Relaxed structures from a DFT study of the aqueous cleavage of the Ge-O bond of Ge(OH)3-OGeH3 (a cluster model of GeO2) by H2O2 (keeping its O-O bond); 3 further explicit waters

They can include metastable forms and fragments. Learned potentials proposed many of the starting structures.

The reactants' complex (2 Ge, 14 H and 9 O atoms, singlet), relaxed in B3LYP-D4 in a continuum of water:
25
pbc="F F F"
O 0.429 1.292 -2.06
Ge -0.913 0.16 -1.853
O -2.07 0.675 -3.097
O -0.481 -1.535 -2.129
O -1.611 0.26 -0.222
Ge -2.235 1.743 0.668
O 1.875 -1.958 -0.804
O 1.778 -2.592 0.485
O 1.18 0.754 2.245
O 2.316 0.615 -0.198
O -0.396 -1.392 1.531
H 1.147 1.119 -1.399
H -2.903 0.178 -3.058
H 0.341 -1.775 -1.629
H -3.515 2.183 -0.055
H -1.131 2.807 0.615
H -2.493 1.209 2.081
H 2.147 -1.021 -0.585
H 0.932 -2.219 0.858
H 1.785 0.557 2.976
H 0.605 -0.042 2.161
H 1.971 0.73 0.729
H 3.206 0.999 -0.21
H -1.034 -1.88 2.073
H -0.925 -0.867 0.876

The products' complex (2 Ge, 14 H and 9 O atoms, singlet), relaxed in B3LYP-D4 in a continuum of water:
25
pbc="F F F"
O -0.755 -1.821 0.995
Ge -1.831 -1.426 -0.341
O -2.885 -0.032 -0.138
O -2.925 -2.785 -0.638
O 0.781 0.304 1.434
Ge 1.686 0.617 2.994
O -0.87 -1.026 -1.85
O 0.303 -1.871 -1.953
O 1.969 0.074 -1.005
O 0.003 1.608 -2.13
O -1.168 1.982 0.399
H -0.159 -1.047 1.218
H -2.334 0.773 0.08
H -2.473 -3.645 -0.62
H 0.572 0.634 4.046
H 2.394 1.973 2.851
H 2.681 -0.537 3.196
H 1.362 0.254 0.635
H 1.012 -1.264 -1.607
H -0.429 0.73 -2.222
H 2.91 0.149 -1.227
H 1.506 0.796 -1.49
H -0.069 2.039 -2.995
H -0.796 2.071 -0.505
H -0.484 1.449 0.871

An intermediate (2 Ge, 14 H and 9 O atoms, singlet), relaxed in B3LYP-D4 in a continuum of water:
25
pbc="F F F"
O 1.472 -1.858 -0.167
Ge -0.104 -1.178 -0.652
O -0.335 -2.194 -2.142
O -1.588 -1.592 0.278
O -0.081 0.476 -1.297
Ge -1.448 1.694 -1.308
O 0.508 -0.718 2.494
O 0.264 0.018 1.278
O -2.115 -1.102 2.904
O 2.428 1.455 1.079
O 2.391 1.557 -1.638
H 1.743 -2.535 -0.809
H -1.065 -1.868 -2.692
H -2.094 -2.276 -0.191
H -0.842 2.88 -2.066
H -2.624 1.042 -2.051
H -1.791 2.024 0.151
H -0.427 -0.825 2.823
H 1.092 0.602 1.212
H -2.096 -1.269 1.931
H -2.62 -0.281 3.012
H 2.329 2.353 1.429
H 2.525 1.562 0.097
H 2.98 0.906 -2.049
H 1.5 1.128 -1.624

An intermediate (2 Ge, 14 H and 9 O atoms, singlet), relaxed in B3LYP-D4 in a continuum of water:
25
pbc="F F F"
O 0.451 -0.911 -1.393
Ge 0.825 -0.919 0.388
O 0.652 -2.362 1.466
O 1.458 0.643 1.084
O -0.934 -0.416 0.793
Ge -2.209 -1.429 1.614
O 2.635 -1.57 0.043
O 3.188 -1.032 -1.185
O -1.153 0.874 -2.624
O 0.357 3.053 0.568
O -1.701 1.68 -0.22
H 1.298 -0.992 -1.87
H 1.417 -2.953 1.383
H 2.428 0.641 1.068
H -3.477 -0.57 1.475
H -1.807 -1.619 3.083
H -2.334 -2.761 0.859
H -0.569 0.164 -2.245
H 3.587 -0.189 -0.903
H -1.875 0.409 -3.073
H -1.586 1.477 -1.207
H 0.849 3.492 -0.143
H 0.853 2.213 0.755
H -0.963 2.333 0.027
H -1.389 0.745 0.258

An intermediate (2 Ge, 14 H and 9 O atoms, singlet), relaxed in B3LYP-D4 in a continuum of water:
25
pbc="F F F"
O -0.196 -0.738 -2.254
Ge 0.155 -0.972 -0.503
O -0.301 -2.423 0.462
O 0.685 0.47 0.445
O -1.727 -0.417 -0.221
Ge -2.737 -0.723 1.312
O 1.892 -1.615 -0.961
O 2.539 -2.243 0.177
O 3.401 0.201 1.097
O -0.067 2.899 -0.528
O -2.369 1.796 -1.427
H 0.578 -0.977 -2.789
H 0.513 -2.907 0.684
H 1.651 0.448 0.627
H -3.809 0.368 1.231
H -1.778 -0.553 2.492
H -3.29 -2.14 1.157
H 4.081 0.649 0.568
H 2.983 -1.472 0.606
H 3.644 0.367 2.021
H -2.327 1.708 -2.392
H 0.242 2.044 -0.13
H -0.205 3.495 0.224
H -1.56 2.313 -1.172
H -2.001 0.421 -0.724
